Relaxed point defects in Hf3C2N (P-3m1)

Each is one defect in a periodic cell, named by the atoms that it adds and removes. Nearby atoms may have rearranged, and its site needn't be the most stable one. Unless it was free, the lattice is the bulk crystal's, which may come from another functional.

One N vacancy (C18Hf27N8), relaxed in r2SCAN:
53
Lattice="9.7727 0 0 -4.8863 8.4634 0 4.8863 2.8211 7.9796" pbc="T T T"
Hf 3.264 0.012 0
Hf 6.508 0.012 0
Hf 1.642 2.821 0
Hf 4.886 2.821 0
Hf 8.13 2.821 0
Hf 3.264 5.631 0
Hf 6.508 5.631 0
Hf 4.886 8.463 0.014
C 1.627 0.939 1.381
C 4.886 0.941 1.37
C 8.146 0.939 1.381
C 0 3.751 1.371
C 3.258 3.761 1.37
C 6.515 3.761 1.37
C -1.638 6.588 1.371
C 1.638 6.588 1.371
C 4.886 6.585 1.381
Hf 3.251 1.877 2.621
Hf 6.522 1.877 2.621
Hf 9.773 1.947 2.598
Hf 1.635 4.698 2.634
Hf 4.886 4.71 2.621
Hf 8.138 4.698 2.634
Hf 0 7.53 2.634
Hf 3.2 7.49 2.598
Hf 6.572 7.49 2.598
N 1.632 2.826 3.99
N 4.886 2.821 3.992
N 8.141 2.826 3.99
N 0 5.642 3.987
N 3.255 5.637 3.99
N 6.518 5.637 3.99
N -1.623 8.463 3.99
N 1.623 8.463 3.99
Hf 3.252 3.765 5.346
Hf 6.521 3.765 5.346
Hf 0 9.397 5.346
Hf 9.773 3.754 5.358
Hf 4.886 6.517 5.381
Hf 1.636 6.587 5.358
Hf 8.137 6.587 5.358
Hf 3.2 9.437 5.381
Hf 6.572 9.437 5.381
C 4.886 4.712 6.609
C 8.144 4.702 6.609
C 11.401 4.702 6.609
C 3.259 7.524 6.598
C 6.513 7.524 6.598
C 9.773 7.523 6.609
C 1.638 10.339 6.609
C 4.886 10.342 6.598
C 8.135 10.339 6.609
Hf 4.886 8.463 7.965
